Relaxed structures: In0.875Ga0.125As/In0.5Al0.5As0.5Sb0.5 on In0.625Al0.375As(001)

Each layer is strained to the substrate's lattice, and an alloy is one quasirandom cell.

Bulk In0.5Al0.5As0.5Sb0.5, strained in its (001) plane (8 Al, 8 As, 8 In and 8 Sb atoms), relaxed in r2SCAN+rVV10:
32
Lattice="8.3835 0 0 0 8.3835 0 0 0 12.5636" pbc="T T T"
Al 4.127 4.18 0.646
Al 4.202 0.009 0.735
Al 0.091 4.279 0.737
In 8.345 8.335 0.831
As 2.14 4.236 2.082
Sb 6.272 4.127 2.209
As 2.224 8.35 2.178
As 6.13 0.047 2.275
Al 6.235 1.985 3.747
In 2.135 2.127 3.654
In 2.219 6.262 3.766
In 6.169 6.355 3.886
Sb 8.316 2.035 5.32
Sb 4.252 2.164 5.445
As 4.151 6.237 5.538
Sb 0.044 6.333 5.468
Al 4.214 4.294 6.989
In 8.328 4.135 7.11
In 4.142 8.322 7.114
In 0.092 0.052 7.253
Sb 2.216 4.11 8.673
As 2.165 0.068 8.82
Sb 6.136 4.235 8.792
Sb 6.26 8.352 8.908
Al 2.253 2.015 10.271
Al 6.125 2.131 10.377
In 2.125 6.332 10.353
Al 6.261 6.256 10.492
Sb 0.031 2.175 11.716
As 8.32 6.222 11.838
As 4.154 2.068 11.858
As 4.26 6.308 11.934

A superlattice of the two layers (12 Al, 36 As, 3 Ga, 33 In and 12 Sb atoms), relaxed in r2SCAN:
96
Lattice="8.3835 0 0 0 8.3835 0 0 0 37.2764" pbc="T T T"
Ga 4.196 4.24 0.712
In 8.373 4.157 0.733
In 4.166 8.333 0.702
In 0.021 0.031 0.779
As 2.195 4.17 2.185
As 6.182 4.2 2.188
As 2.115 0.02 2.318
As 6.266 8.383 2.266
In 6.252 2.116 3.795
In 2.106 6.253 3.792
In 6.274 6.273 3.797
In 2.134 2.13 3.859
As 8.381 6.276 5.344
As 4.222 2.101 5.433
As 8.356 2.108 5.367
As 4.19 6.283 5.365
In 8.356 4.207 6.935
In 8.358 8.368 6.934
In 4.219 4.221 6.957
In 4.214 8.355 6.952
As 2.1 0.003 8.476
As 2.091 4.193 8.456
As 6.294 4.293 8.552
As 6.28 8.284 8.57
In 2.119 2.112 10.023
In 6.276 2.11 10.018
In 2.113 6.277 10.02
Ga 6.28 6.273 10.019
As 8.287 6.289 11.446
As 0.004 2.095 11.543
As 4.295 6.206 11.517
As 4.201 2.188 11.612
Ga 4.219 4.219 13.007
In 4.23 8.366 13.043
In 8.373 4.22 13.05
In 8.356 8.357 13.05
As 2.221 4.228 14.466
As 6.177 4.198 14.503
As 6.292 0.005 14.644
As 2.104 8.361 14.56
In 2.137 2.121 16.052
In 6.258 2.146 16.138
In 6.248 6.248 16.132
In 2.149 6.274 16.117
As 0.035 2.201 17.63
As 0.01 6.195 17.634
As 4.167 2.088 17.727
As 4.195 6.306 17.764
Al 0.088 4.202 19.045
Al 4.127 4.186 19.042
Al 4.191 0.016 19.103
In 8.374 0.002 19.115
As 2.115 4.214 20.433
As 2.213 8.366 20.532
As 6.16 0.049 20.589
Sb 6.292 4.131 20.559
In 2.135 2.129 22.022
Al 6.239 1.98 22.077
In 2.187 6.257 22.095
In 6.194 6.366 22.223
Sb 8.306 2.031 23.668
Sb 4.266 2.163 23.788
As 4.149 6.237 23.849
Sb 0.044 6.336 23.832
Al 4.213 4.303 25.321
In 4.144 8.313 25.445
In 8.316 4.128 25.457
In 0.092 0.061 25.605
Sb 2.213 4.105 27.008
Sb 6.126 4.237 27.138
As 2.172 0.065 27.157
Sb 6.255 8.349 27.248
Al 2.252 2.009 28.607
Al 6.12 2.127 28.714
In 2.121 6.329 28.689
Al 6.258 6.258 28.835
Sb 0.028 2.168 30.056
As 4.149 2.06 30.19
As 8.316 6.228 30.179
As 4.256 6.312 30.269
Al 4.116 4.176 31.527
Al 4.203 0.009 31.641
Al 0.092 4.281 31.629
In 8.335 8.334 31.751
As 2.141 4.238 32.971
Sb 6.259 4.119 33.074
As 2.229 8.342 33.084
As 6.115 0.043 33.204
In 2.135 2.13 34.54
Al 6.223 2.012 34.647
In 2.251 6.251 34.674
In 6.131 6.313 34.782
Sb 8.315 2.068 36.197
Sb 4.236 2.189 36.345
Sb 0.033 6.306 36.307
As 4.155 6.185 36.49
